Relaxed structures from a DFT study of an O vacancy holding one H in amorphous In-Ga oxide (In:Ga = 1:5)

They can include metastable forms and reference structures, such as a clean host or a free molecule. Learned potentials proposed many of the starting structures, and made any amorphous part.

A periodic cell (Ga60HIn12O107, charge +1), relaxed in HSE06:
180
Lattice="13.0556 0 0 0 13.0556 0 0 0 13.0556" pbc="T T T"
O 7.954 1.063 0.083
O 1.578 11.444 0.121
O 11.631 5.081 0.278
O 11.29 9.033 0.326
O 9.349 11.75 0.347
Ga 11.336 7.045 0.355
O 9.53 6.457 0.48
Ga 0.36 4.641 0.59
In 1.96 7.641 0.656
O 0.153 2.765 0.798
Ga 4.67 9.119 0.898
O 4.628 0.613 1.048
O 5.84 3.362 0.966
O 2.073 5.457 0.962
Ga 4.2 2.398 1.109
Ga 5.534 5.161 1.163
O 8.543 9.272 1.223
O 9.132 3.689 1.345
O 7.077 6.095 1.325
O 3.936 10.815 1.381
O 6.597 12.028 1.401
O 12.104 11.153 1.634
Ga 8.665 5.407 1.794
Ga 2.042 10.836 1.794
O 10.18 0.607 1.861
O 3.575 8.046 1.921
O 1.106 9.221 2.001
Ga 12.237 9.29 1.999
O 11.741 7.375 2.185
Ga 4.934 12.212 2.16
O 3.081 3.069 2.347
In 8.507 12.156 2.284
O 0.04 0.589 2.355
O 4.505 5.558 2.621
O 6.043 8.475 2.576
Ga 0.108 2.463 2.664
O 0.471 4.422 2.728
Ga 2.661 4.88 2.657
Ga 11.573 12.599 2.714
In 9.351 2.296 2.903
Ga 7.757 9.084 2.872
Ga 4.723 7.324 3.164
O 2.079 11.827 3.313
O 8.028 0.795 3.529
O 11.407 2.724 3.529
O 9.361 5.75 3.45
Ga 10.568 7.134 3.525
O 7.621 10.757 3.59
O 7.648 3.701 3.81
O 1.476 6.804 3.751
O 9.368 8.532 3.763
O 10.161 11.531 3.801
O 12.194 9.393 3.903
O 4.821 11.845 3.941
Ga 0.921 0.124 4.03
O 1.341 1.96 4.101
Ga 0.236 5.589 4.174
O 4.78 2.071 4.321
Ga 3.06 2.65 4.39
In 1.119 8.688 4.432
O 2.795 4.525 4.52
Ga 10.484 9.836 4.531
O 12.207 12.787 4.564
Ga 6.137 3.13 4.786
O 11.716 6.506 4.841
Ga 6.257 10.966 4.781
Ga 8.602 4.848 4.896
O 4.167 7.204 4.916
Ga 3.23 11.541 4.934
O 2.862 9.687 5.054
Ga 11.65 3.317 5.231
Ga 7.864 0.56 5.313
O 5.998 9.322 5.373
O 9.863 3.71 5.607
O 0.07 4.335 5.589
O 5.517 4.685 5.611
O 1.939 12.729 5.609
Ga 3.808 5.55 5.742
Ga 10.825 12.254 5.696
Ga 4.351 8.813 5.833
O 9.584 0.634 5.99
O 7.359 2.216 6.049
O 6.878 12.239 5.977
O 10.51 8.943 6.189
O 8.026 5.853 6.282
Ga 11.782 7.565 6.408
O 0.401 8.276 6.429
O 2.693 2.659 6.522
O 4.191 11.611 6.62
Ga 9.658 2.305 6.842
O 11.545 2.293 6.758
Ga 1.384 3.921 6.855
O 2.317 5.465 7.019
Ga 6.347 5.486 7.135
Ga 1.493 12.397 7.311
O 5.151 1.308 7.382
Ga 5.682 12.601 7.391
O 12.769 12.967 7.448
O 4.636 6.298 7.452
Ga 10.436 10.305 7.649
O 4.425 9.01 7.672
O 10.995 6.644 7.77
In 8.934 7.108 7.821
Ga 3.468 1.756 7.918
Ga 6.904 2.141 7.88
O 1.881 10.747 7.916
H 12.219 12.421 8.024
Ga 12.572 1.732 8.127
O 6.204 3.871 8.174
Ga 3.732 10.635 8.295
O 7.301 0.378 8.408
O 8.822 2.577 8.434
O 0.624 3.188 8.425
O 6.93 6.87 8.352
In 0.813 9.021 8.36
O 2.09 0.611 8.539
Ga 3.105 6.195 8.545
O 9.096 9.158 8.474
O 11.863 9.596 8.641
Ga 5.58 8.033 8.734
O 5.103 11.767 8.939
O 10.197 11.861 8.877
O 2.311 7.758 8.97
O 11.488 1.219 9.449
O 9.252 5.752 9.441
Ga 8.604 12.692 9.439
Ga 11.186 5.93 9.545
O 4.056 2.355 9.601
Ga 5.048 3.929 9.613
O 0.11 5.825 9.627
O 3.526 4.925 9.829
O 6.441 9.289 9.818
Ga 8.264 9.567 10.047
O 11.371 4.094 10.104
O 3.427 10.162 10.147
In 10.018 2.527 10.217
Ga 0.187 3.955 10.172
O 4.568 7.428 10.182
Ga 1.347 0.461 10.319
Ga 11.303 12.559 10.345
Ga 5.944 11.012 10.359
O 7.781 11.352 10.354
O 0.126 12.173 10.418
Ga 11.707 9.143 10.458
Ga 7.945 5.218 10.564
O 0.512 8.836 10.56
Ga 2.977 8.414 10.677
O 6.428 4.092 10.809
O 11.356 7.341 10.849
O 9.505 0.489 10.853
O 0.549 2.023 10.952
Ga 0.398 6.973 11.081
O 2.896 0.13 11.242
Ga 4.052 1.539 11.274
O 11.158 10.709 11.338
O 7.244 6.663 11.379
O 5.826 1.27 11.639
O 8.838 3.903 11.627
O 2.251 6.917 11.584
O 8.968 9.018 11.617
Ga 5.486 7.059 11.691
O 0.907 4.501 11.794
In 2.935 4.883 11.933
In 3.286 11.217 11.99
O 5.364 11.607 11.973
O 11.7 0.117 12.385
O 10.744 2.344 12.378
In 7.075 2.813 12.409
Ga 12.547 1.792 12.463
O 3.555 2.875 12.45
O 3.216 9.106 12.546
O 4.685 5.759 12.694
In 12.681 11.36 12.657
O 5.912 8.481 12.792
Ga 9.771 0.47 12.884
Ga 10.238 4.016 12.928
O 0.094 7.095 12.937
Ga 9.772 10.049 12.942
Ga 6.28 13.032 12.929
In 7.919 7.755 13.028

A periodic cell (Ga60HIn12O107, charge +1), relaxed in r2SCAN:
180
Lattice="13.0556 0 0 0 13.0556 0 0 0 13.0556" pbc="T T T"
O 0.151 6.899 0.08
In 7.859 7.775 0.082
O 1.579 11.554 0.116
O 7.958 1.032 0.203
Ga 11.302 7.019 0.194
O 9.334 11.725 0.243
O 11.552 5.061 0.327
O 9.506 6.492 0.438
Ga 0.308 4.758 0.675
Ga 4.575 9.195 0.744
O 0.179 2.83 0.799
In 2.016 7.599 0.75
O 5.868 3.306 0.947
O 4.693 0.582 1.034
O 2.144 5.391 1.023
Ga 4.236 2.354 1.093
Ga 5.571 5.107 1.107
O 7.115 6.004 1.21
O 9.121 3.685 1.332
O 8.717 9.229 1.338
O 3.935 10.822 1.398
O 6.611 11.911 1.357
O 12.085 11.092 1.485
Ga 2.048 10.875 1.747
O 10.149 0.602 1.818
Ga 8.721 5.426 1.755
O 3.75 8.027 1.902
O 1.172 9.232 1.934
Ga 12.341 9.332 1.983
O 11.552 7.63 2.05
In 8.518 12.137 2.226
Ga 4.977 12.18 2.16
O 13.053 0.6 2.351
O 3.126 3.008 2.355
Ga 2.861 4.833 2.63
O 4.636 5.513 2.637
Ga 11.545 12.558 2.587
Ga 0.036 2.496 2.658
O 0.247 4.48 2.728
O 6.395 8.196 2.683
In 9.279 2.248 2.831
Ga 7.921 9.082 3.033
Ga 4.9 7.304 3.163
O 2.111 11.845 3.281
O 9.364 5.851 3.427
O 7.991 0.759 3.549
Ga 10.587 7.251 3.528
O 10.2 11.505 3.511
O 11.328 2.636 3.62
O 7.64 10.784 3.624
O 1.456 6.91 3.726
O 7.647 3.705 3.827
O 12.311 9.496 3.901
O 4.863 11.858 3.949
Ga 0.976 0.133 3.964
O 9.474 8.631 4.03
O 1.301 1.994 4.086
Ga 0.273 5.654 4.167
O 4.779 2.044 4.348
Ga 3.049 2.632 4.42
O 2.749 4.539 4.474
Ga 10.64 10.058 4.522
O 12.281 12.646 4.528
In 1.128 8.738 4.576
Ga 6.141 3.104 4.795
Ga 8.54 4.958 4.842
O 11.748 6.669 4.842
Ga 6.271 10.951 4.81
O 4.18 7.197 4.878
Ga 3.271 11.563 4.935
O 2.903 9.71 5.052
Ga 11.567 3.507 5.204
Ga 7.93 0.47 5.324
O 6.017 9.292 5.37
O 0.035 4.41 5.588
O 5.454 4.646 5.604
O 2.012 12.78 5.576
O 9.837 3.932 5.687
Ga 3.763 5.569 5.717
Ga 4.363 8.799 5.83
Ga 11.464 0.401 5.881
O 9.645 0.671 6.041
O 6.931 12.192 6.026
O 7.452 2.183 6.079
O 7.886 5.904 6.242
O 10.762 9.432 6.308
O 2.708 2.695 6.481
Ga 11.754 7.686 6.472
O 11.477 2.259 6.633
O 0.383 8.348 6.556
O 4.246 11.571 6.605
Ga 9.446 2.453 6.767
Ga 1.364 3.927 6.823
O 2.249 5.5 6.965
Ga 6.248 5.449 7.138
O 12.803 0.193 7.164
O 5.159 1.283 7.325
Ga 1.391 12.431 7.251
O 4.558 6.302 7.442
Ga 5.702 12.567 7.422
O 10.895 6.596 7.665
O 4.393 8.994 7.673
Ga 3.478 1.74 7.868
Ga 6.872 2.101 7.928
In 8.822 6.961 7.861
O 1.823 10.767 7.853
Ga 12.542 1.765 8.143
Ga 10.374 9.99 8.057
O 6.146 3.835 8.15
Ga 3.67 10.631 8.265
O 7.274 0.341 8.438
O 8.769 2.635 8.432
O 0.605 3.196 8.375
H 12.395 11.19 8.384
O 2.094 0.62 8.496
Ga 2.994 6.215 8.531
O 6.827 6.727 8.469
O 8.867 8.985 8.503
In 0.667 9.119 8.544
O 10 11.717 8.641
Ga 5.497 7.976 8.75
O 2.216 7.78 8.98
O 11.626 8.957 8.954
O 5.038 11.766 8.962
O 11.478 0.976 9.368
O 9.262 5.74 9.501
Ga 11.188 5.888 9.517
Ga 8.582 12.632 9.496
O 4.074 2.355 9.557
Ga 5.004 3.973 9.598
O 0.099 5.814 9.564
Ga 11.753 12.078 9.586
O 3.425 4.903 9.792
O 11.374 3.992 9.896
O 6.326 9.239 9.867
Ga 0.181 3.946 10.146
Ga 8.142 9.448 10.13
O 3.31 10.153 10.111
In 10.039 2.42 10.167
O 4.474 7.403 10.201
Ga 1.438 0.597 10.297
Ga 5.895 10.998 10.365
O 7.744 11.27 10.382
O 0.379 12.218 10.527
Ga 7.896 5.245 10.6
Ga 2.858 8.408 10.693
O 6.37 4.122 10.819
O 0.526 8.735 10.761
O 9.2 0.642 10.863
O 0.53 2.108 10.917
Ga 11.687 8.958 10.893
O 11.272 10.82 11.041
O 11.412 7.041 11.115
O 2.959 0.216 11.227
Ga 4.155 1.565 11.235
Ga 0.429 6.761 11.196
O 7.24 6.744 11.37
O 5.907 1.227 11.591
O 8.802 3.923 11.618
O 2.275 6.88 11.661
Ga 5.468 7.077 11.675
O 8.986 8.976 11.651
O 0.828 4.632 11.78
In 2.927 4.848 11.95
In 3.196 11.279 11.898
O 5.305 11.58 11.981
O 10.765 2.39 12.267
In 7.139 2.766 12.387
O 3.585 2.864 12.434
Ga 12.551 1.823 12.486
O 3.141 9.144 12.535
In 12.692 11.469 12.491
O 11.727 0.202 12.631
O 4.681 5.766 12.692
Ga 9.789 0.432 12.763
O 5.902 8.525 12.783
Ga 10.203 4.002 12.885
O 11.393 9.029 12.935
Ga 6.303 12.994 12.924
Ga 9.774 10.015 12.993

A periodic cell (Ga60HIn12O107, charge +1), relaxed in HSE06:
180
Lattice="13.0556 0 0 0 13.0556 0 0 0 13.0556" pbc="T T T"
O 0.155 6.903 0.077
In 7.861 7.756 0.086
O 1.584 11.552 0.098
O 7.951 1.026 0.163
Ga 11.309 7.034 0.199
O 11.556 5.072 0.295
O 9.342 11.711 0.259
O 9.522 6.516 0.48
Ga 0.302 4.76 0.678
In 2.023 7.595 0.75
Ga 4.549 9.204 0.706
O 0.162 2.835 0.805
O 5.859 3.29 0.92
O 4.681 0.577 1.028
O 2.132 5.4 1.042
Ga 4.23 2.346 1.074
Ga 5.578 5.09 1.085
O 7.143 5.937 1.125
O 8.696 9.217 1.339
O 9.177 3.691 1.376
O 3.939 10.818 1.397
O 6.61 11.94 1.36
O 12.097 11.083 1.487
Ga 2.054 10.879 1.73
O 10.136 0.589 1.819
Ga 8.731 5.427 1.768
O 3.785 8.024 1.887
O 1.19 9.233 1.891
Ga 12.377 9.338 2.012
O 11.566 7.654 2.061
In 8.517 12.13 2.232
Ga 4.971 12.18 2.153
O 3.14 3.004 2.345
O 13.039 0.602 2.352
Ga 2.895 4.821 2.615
O 4.652 5.508 2.613
Ga 11.538 12.552 2.58
Ga 0.028 2.496 2.661
O 0.208 4.484 2.731
In 9.302 2.235 2.837
O 6.515 8.02 2.766
Ga 7.939 9.062 3.049
Ga 4.925 7.291 3.158
O 2.109 11.845 3.266
O 9.359 5.865 3.439
Ga 10.596 7.249 3.528
O 10.204 11.492 3.509
O 8.018 0.759 3.557
O 11.327 2.624 3.634
O 7.621 10.769 3.599
O 7.649 3.711 3.844
O 1.436 6.931 3.768
O 12.351 9.517 3.921
O 4.851 11.858 3.939
Ga 0.969 0.126 3.951
O 9.506 8.642 4.029
O 1.312 1.984 4.064
Ga 0.271 5.653 4.166
O 4.775 2.065 4.364
Ga 3.045 2.637 4.418
O 2.758 4.544 4.456
Ga 10.666 10.058 4.525
O 12.272 12.657 4.522
In 1.122 8.727 4.644
Ga 6.14 3.12 4.796
Ga 6.268 10.965 4.796
Ga 8.542 4.964 4.851
O 11.746 6.676 4.853
O 4.181 7.198 4.866
Ga 3.262 11.557 4.929
O 2.891 9.708 5.067
Ga 11.565 3.506 5.208
Ga 7.934 0.481 5.33
O 5.997 9.312 5.35
O 0.035 4.404 5.583
O 5.453 4.656 5.605
O 1.989 12.754 5.567
O 9.839 3.93 5.689
Ga 3.762 5.574 5.709
Ga 4.362 8.795 5.822
Ga 11.463 0.407 5.877
O 9.646 0.678 6.045
O 6.919 12.205 6.011
O 7.452 2.184 6.082
O 7.897 5.893 6.263
O 10.767 9.437 6.313
O 2.692 2.694 6.481
Ga 11.737 7.687 6.485
O 11.475 2.259 6.63
O 0.366 8.337 6.59
O 4.234 11.582 6.602
Ga 9.447 2.456 6.769
Ga 1.355 3.929 6.829
O 2.255 5.49 6.964
Ga 6.244 5.457 7.136
O 12.799 0.199 7.155
Ga 1.381 12.429 7.249
O 5.154 1.284 7.345
O 4.551 6.299 7.429
Ga 5.694 12.571 7.415
O 10.878 6.617 7.691
O 4.393 8.994 7.663
Ga 3.47 1.746 7.866
Ga 6.874 2.102 7.923
In 8.81 6.953 7.885
O 1.816 10.767 7.855
Ga 12.541 1.765 8.133
O 6.152 3.838 8.147
Ga 10.373 9.986 8.062
Ga 3.665 10.629 8.253
O 7.275 0.341 8.429
O 8.778 2.62 8.435
O 0.591 3.2 8.376
O 6.811 6.754 8.447
H 12.414 11.212 8.377
O 2.081 0.628 8.489
Ga 3.002 6.214 8.522
O 8.876 8.976 8.52
In 0.674 9.119 8.555
O 10.005 11.711 8.646
Ga 5.494 7.997 8.759
O 5.038 11.754 8.948
O 2.215 7.77 8.98
O 11.641 8.987 8.962
O 11.487 0.978 9.363
O 9.251 5.734 9.515
Ga 11.179 5.891 9.533
Ga 8.587 12.634 9.483
O 4.06 2.373 9.551
Ga 5.014 3.976 9.594
O 0.088 5.805 9.587
Ga 11.762 12.078 9.589
O 3.452 4.926 9.797
O 11.364 3.993 9.899
O 6.325 9.257 9.867
Ga 8.138 9.457 10.134
O 3.285 10.154 10.098
In 10.053 2.41 10.165
Ga 0.167 3.947 10.157
O 4.478 7.427 10.212
Ga 1.429 0.61 10.292
Ga 5.899 11.014 10.358
O 7.742 11.279 10.367
O 0.375 12.239 10.542
Ga 7.905 5.238 10.632
Ga 2.852 8.405 10.686
O 9.217 0.636 10.849
O 6.382 4.108 10.81
O 0.532 8.723 10.753
O 0.519 2.111 10.922
Ga 11.699 8.966 10.9
O 11.299 10.827 11.045
O 11.41 7.053 11.107
O 2.955 0.225 11.207
Ga 4.142 1.577 11.223
Ga 0.427 6.765 11.202
O 7.234 6.745 11.366
O 5.886 1.229 11.59
O 8.792 3.924 11.658
O 2.275 6.882 11.67
Ga 5.466 7.071 11.681
O 8.951 8.987 11.665
O 0.841 4.622 11.787
In 2.922 4.852 11.941
In 3.179 11.288 11.863
O 5.289 11.581 11.97
O 10.767 2.395 12.253
In 7.129 2.755 12.372
O 3.573 2.868 12.425
Ga 12.543 1.828 12.49
O 3.13 9.154 12.518
In 12.689 11.491 12.502
O 11.717 0.211 12.646
O 4.678 5.747 12.676
Ga 9.775 0.411 12.753
O 5.9 8.498 12.812
Ga 10.21 3.992 12.901
O 11.374 9.022 12.916
Ga 6.285 12.999 12.921
Ga 9.758 9.995 13.01
